Relaxed structures: C2/m Ga2O3(100) on F-43m InAs(100)

2 cells of Ga2O3(100) on 2 of InAs(100), with [010] along [001]; the film is strained by +4.8% and +0.1% in the plane and −2.7% along its normal. The learned potential PET-MAD placed the film on the substrate, for up to three pairs of terminations. DFT then relaxed up to 6 Å on each side of the interface, with the rest of the substrate held and the rest of the film rigid, and the same atoms of each slab alone.

The strained slab of C2/m Ga2O3(100) alone (32 Ga and 48 O atoms), relaxed in r2SCAN+rVV10:
80
Lattice="4.3047 4.3047 0 -4.3047 4.3047 0 0 0 34.56" pbc="T T F"
O -2.344 2.458 6.667
O -4.17 4.284 6.688
O -0.192 4.611 6.667
O -2.017 6.436 6.688
Ga -2.178 4.445 6.928
Ga -0.026 6.597 6.928
Ga -1.108 1.222 7.435
Ga 1.044 3.374 7.435
O -0.039 2.305 8.488
O 2.113 4.458 8.488
O -2.161 4.429 8.809
O -0.009 6.581 8.809
Ga -3.263 3.379 9.817
Ga -1.111 5.531 9.817
Ga 0.048 2.217 10.422
Ga 2.2 4.37 10.422
O -0.159 0.273 10.55
O 1.993 2.425 10.55
O -2.056 2.166 10.607
O 0.097 4.318 10.608
O -0.082 2.359 12.394
O 2.07 4.512 12.394
O -2.039 4.281 12.474
O 0.113 6.433 12.474
Ga -2.236 2.321 12.55
Ga -0.084 4.473 12.55
Ga 1.087 1.172 13.284
Ga 3.24 3.325 13.284
O -0.025 0.133 14.32
O 2.127 2.285 14.32
O -2.123 2.226 14.457
O 0.029 4.378 14.457
Ga -1.082 3.337 15.494
Ga 1.071 5.489 15.494
Ga -4.217 4.341 16.227
Ga -2.064 6.493 16.227
O -2.261 4.533 16.304
O -0.108 6.686 16.304
O 0.091 2.152 16.383
O 2.243 4.304 16.383
O -0.078 0.203 18.176
O 2.074 2.355 18.176
O -2.035 2.124 18.256
Ga -0.08 2.317 18.332
O 0.117 4.277 18.256
Ga 2.072 4.469 18.332
Ga -3.213 3.32 19.066
Ga -1.061 5.473 19.066
O -2.173 4.433 20.102
O -0.021 6.586 20.102
O 0.034 2.221 20.239
O 2.186 4.374 20.239
Ga -1.077 1.18 21.276
Ga 1.075 3.332 21.276
Ga -2.06 4.336 22.009
Ga 0.092 6.489 22.009
O -2.256 2.377 22.086
O -0.104 4.529 22.086
O -4.209 4.3 22.165
O -2.057 6.452 22.165
O 0.169 2.082 24.008
O 2.321 4.234 24.008
O -2.234 4.491 23.95
O -0.082 6.644 23.95
Ga -0.039 0.137 24.145
Ga 2.113 2.289 24.145
Ga -1.029 3.281 24.748
Ga 1.123 5.434 24.748
O -2.133 2.233 25.755
O 0.019 4.386 25.755
O -4.25 4.351 26.079
O -2.098 6.503 26.079
Ga 1.123 1.13 27.133
Ga 3.275 3.282 27.133
Ga -2.114 2.212 27.639
Ga 0.039 4.364 27.639
O -0.121 2.372 27.888
O -1.946 4.199 27.91
O 2.031 4.524 27.888
O 0.206 6.352 27.91

The interface (16 As, 32 Ga, 16 In and 48 O atoms), relaxed in r2SCAN+rVV10:
112
Lattice="4.3047 4.3047 0 -4.3047 4.3047 0 0 0 60.48" pbc="T T F"
As 2.148 4.309 6.53
In 2.151 2.656 8.447
In 2.152 5.948 8.461
As 0.004 2.158 9.901
As -0.005 6.462 9.899
In -4.281 4.311 11.448
In -0.024 4.31 11.448
As -2.152 4.305 12.96
As 2.152 4.305 12.96
In -2.152 2.152 14.482
In 2.152 2.152 14.482
As 0 2.152 16.004
As 0 6.457 16.004
In 0 0 17.526
In 0 4.305 17.526
As -2.152 4.305 19.048
As 2.152 4.305 19.048
In -2.152 2.152 20.57
In 2.152 2.152 20.57
As 0 2.152 22.092
As 0 6.457 22.092
In 0 0 23.614
In 0 4.305 23.614
As -2.152 4.305 25.136
As 2.152 4.305 25.136
In 2.101 2.134 26.656
In 2.097 6.473 26.676
As -0.034 2.292 28.193
As -0.067 6.329 28.226
In -4.258 4.324 29.458
In 0.809 4.303 29.888
As -1.903 4.564 30.909
O -2.243 3.532 32.502
O 2.37 3.806 32.724
Ga -2.104 6.216 32.733
O -0.076 6.23 32.742
O 0.245 1.432 32.752
Ga 0.07 8.127 32.973
Ga -0.951 2.616 33.528
Ga 1.088 4.979 33.489
O 0.032 3.833 34.49
O 2.192 5.98 34.581
O -2.054 5.948 34.685
O 0.121 8.108 34.833
Ga -3.118 4.929 35.793
Ga -1.018 7.026 35.772
Ga 0.14 3.746 36.441
O -0.038 1.799 36.543
O 2.096 3.917 36.549
Ga 2.316 5.867 36.468
O -1.944 3.708 36.622
O 0.181 5.83 36.614
O 0.015 3.885 38.407
O 2.168 6.037 38.407
O -1.941 5.806 38.487
O 0.211 7.959 38.487
Ga -2.139 3.846 38.563
Ga 0.014 5.999 38.563
Ga 1.185 2.698 39.297
Ga 3.338 4.85 39.297
O 0.073 1.659 40.333
O 2.226 3.811 40.333
O -2.025 3.751 40.47
O 0.127 5.904 40.47
Ga -0.984 4.862 41.507
Ga 1.168 7.014 41.507
Ga 0.186 1.561 42.24
Ga 2.338 3.714 42.24
O -2.163 6.059 42.317
O -0.01 8.211 42.317
O 0.189 3.677 42.396
O 2.341 5.829 42.396
O 0.02 1.728 44.189
O 2.172 3.88 44.189
O -1.937 3.65 44.269
Ga 0.018 3.842 44.346
O 0.215 5.802 44.269
Ga 2.171 5.994 44.346
Ga -3.115 4.846 45.079
Ga -0.963 6.998 45.079
O -2.075 5.959 46.115
O 0.078 8.111 46.115
O 0.132 3.747 46.253
O 2.284 5.899 46.253
Ga -0.979 2.705 47.289
Ga 1.173 4.858 47.289
Ga -1.962 5.862 48.022
Ga 0.19 8.014 48.022
O -2.158 3.902 48.099
O -0.006 6.054 48.099
O 0.193 1.52 48.178
O 2.346 3.673 48.178
O 0.267 3.607 50.021
O 2.419 5.76 50.021
O -2.136 6.017 49.963
O 0.016 8.169 49.963
Ga 0.059 1.663 50.158
Ga 2.212 3.815 50.158
Ga -0.931 4.807 50.761
Ga 1.221 6.959 50.761
O -2.035 3.759 51.768
O 0.117 5.911 51.768
O 0.152 1.572 52.093
O 2.305 3.724 52.093
Ga 1.221 2.655 53.146
Ga 3.373 4.808 53.146
Ga -2.016 3.737 53.652
Ga 0.136 5.89 53.652
O -0.023 3.897 53.901
O -1.848 5.725 53.923
O 2.13 6.05 53.901
O 0.305 7.877 53.923
